Relaxed structures from a DFT study of gaseous Si(CH2tBu)Cl3; name: trichloro(neopentyl)silane

They can include metastable forms and fragments. An ion may have rearranged or come apart. Learned potentials proposed many of the starting structures.

The neutral form of Si(CH2tBu)Cl3 (5 C, 3 Cl, 11 H and 1 Si atoms, singlet), relaxed in ωB97X-D3(BJ):
20
pbc="F F F"
Si -0.979 1.158 -1.862
C -0.38 0.759 1.339
C 0.268 -0.286 0.419
C -0.566 -1.576 0.436
C 1.681 -0.604 0.935
C 0.4 0.247 -1.029
H 0.174 1.711 1.318
H -0.395 0.397 2.379
H -1.422 0.967 1.046
H -0.623 -1.979 1.46
H -1.592 -1.405 0.083
H -0.109 -2.349 -0.205
H 2.303 0.305 0.976
H 2.186 -1.333 0.28
H 1.638 -1.033 1.949
H 0.675 -0.579 -1.708
H 1.237 0.967 -1.087
Cl -0.545 1.251 -3.855
Cl -2.821 0.306 -1.68
Cl -1.131 3.078 -1.194

The cation of Si(CH2tBu)Cl3 (5 C, 3 Cl, 11 H and 1 Si atoms, charge +1, doublet), relaxed in ωB97X-D3(BJ):
20
pbc="F F F"
Si -1.021 1.169 -1.931
C -0.369 0.793 1.383
C 0.144 -0.257 0.406
C -0.638 -1.56 0.46
C 1.702 -0.595 0.824
C 0.489 0.218 -0.966
H 0.221 1.72 1.347
H -0.343 0.401 2.41
H -1.42 1.035 1.156
H -0.602 -1.983 1.474
H -1.697 -1.381 0.223
H -0.244 -2.308 -0.245
H 2.309 0.316 0.87
H 2.148 -1.341 0.155
H 1.564 -1.019 1.831
H 0.745 -0.572 -1.687
H 1.181 1.075 -1.034
Cl -0.296 1.224 -3.789
Cl -2.685 0.085 -1.774
Cl -1.187 2.979 -1.113

The anion of Si(CH2tBu)Cl3 (5 C, 3 Cl, 11 H and 1 Si atoms, charge -1, doublet), relaxed in ωB97X-D3(BJ):
20
pbc="F F F"
Si -0.373 -1.062 -2.178
C 1.282 1.092 -0.052
C 0.082 0.287 0.468
C 0.315 -0.039 1.954
C -1.186 1.146 0.348
C -0.073 -1.044 -0.301
H 1.421 2.007 0.551
H 1.142 1.386 -1.103
H 2.21 0.499 -0.008
H -0.533 -0.609 2.37
H 0.432 0.884 2.551
H 1.227 -0.647 2.085
H -1.372 1.441 -0.695
H -1.088 2.062 0.958
H -2.076 0.594 0.687
H -0.916 -1.614 0.127
H 0.835 -1.655 -0.154
Cl 1.79 -0.842 -2.878
Cl -2.634 -0.737 -2.169
Cl -0.483 -3.149 -2.56

The neutral form of Si(CH2tBu)Cl2 (5 C, 2 Cl, 11 H and 1 Si atoms, doublet), relaxed in ωB97X-D3(BJ):
19
pbc="F F F"
Si -0.907 1.977 1.17
C 0.782 -0.886 -1.479
C 0.098 -0.395 -0.194
C -1.218 -1.16 0.005
C 1.024 -0.645 1.005
C -0.199 1.113 -0.339
H 0.146 -0.704 -2.36
H 0.987 -1.967 -1.425
H 1.741 -0.366 -1.64
H -1.74 -0.827 0.919
H -1.9 -1.006 -0.847
H -1.032 -2.241 0.101
H 0.54 -0.366 1.955
H 1.292 -1.712 1.071
H 1.955 -0.062 0.92
H 0.719 1.669 -0.601
H -0.919 1.282 -1.157
Cl -1.985 3.609 0.529
Cl 0.613 2.688 2.367

The cation of Si(CH2tBu)Cl2 (5 C, 2 Cl, 11 H and 1 Si atoms, charge +1, singlet), relaxed in ωB97X-D3(BJ):
19
pbc="F F F"
Si 0.421 1.899 1.167
C 0.235 -1.006 -1.627
C -0.103 -0.315 -0.302
C -1.521 -0.685 0.15
C 0.916 -0.716 0.779
C 0.008 1.237 -0.484
H -0.461 -0.692 -2.42
H 0.152 -2.099 -1.519
H 1.261 -0.773 -1.955
H -1.799 -0.204 1.102
H -2.263 -0.389 -0.608
H -1.602 -1.773 0.295
H 0.704 -0.2 1.762
H 0.857 -1.781 1.049
H 1.954 -0.488 0.49
H 0.848 1.504 -1.147
H -0.912 1.687 -0.89
Cl 2.221 2.576 1.581
Cl -0.917 2.217 2.576

The anion of Si(CH2tBu)Cl2 (5 C, 2 Cl, 11 H and 1 Si atoms, charge -1, singlet), relaxed in ωB97X-D3(BJ):
19
pbc="F F F"
Si -2.37 0.151 0.959
C -0.173 -0.816 -1.337
C 0.361 0.096 -0.221
C 1.839 -0.247 0.034
C 0.266 1.56 -0.679
C -0.451 -0.099 1.078
H -1.217 -0.566 -1.585
H 0.436 -0.713 -2.254
H -0.162 -1.872 -1.023
H 1.948 -1.301 0.341
H 2.453 -0.088 -0.871
H 2.252 0.382 0.842
H 0.831 1.723 -1.615
H 0.676 2.237 0.09
H -0.784 1.847 -0.85
H -0.257 -1.101 1.501
H -0.098 0.631 1.83
Cl -2.658 0.154 3.15
Cl -2.893 -1.976 0.611
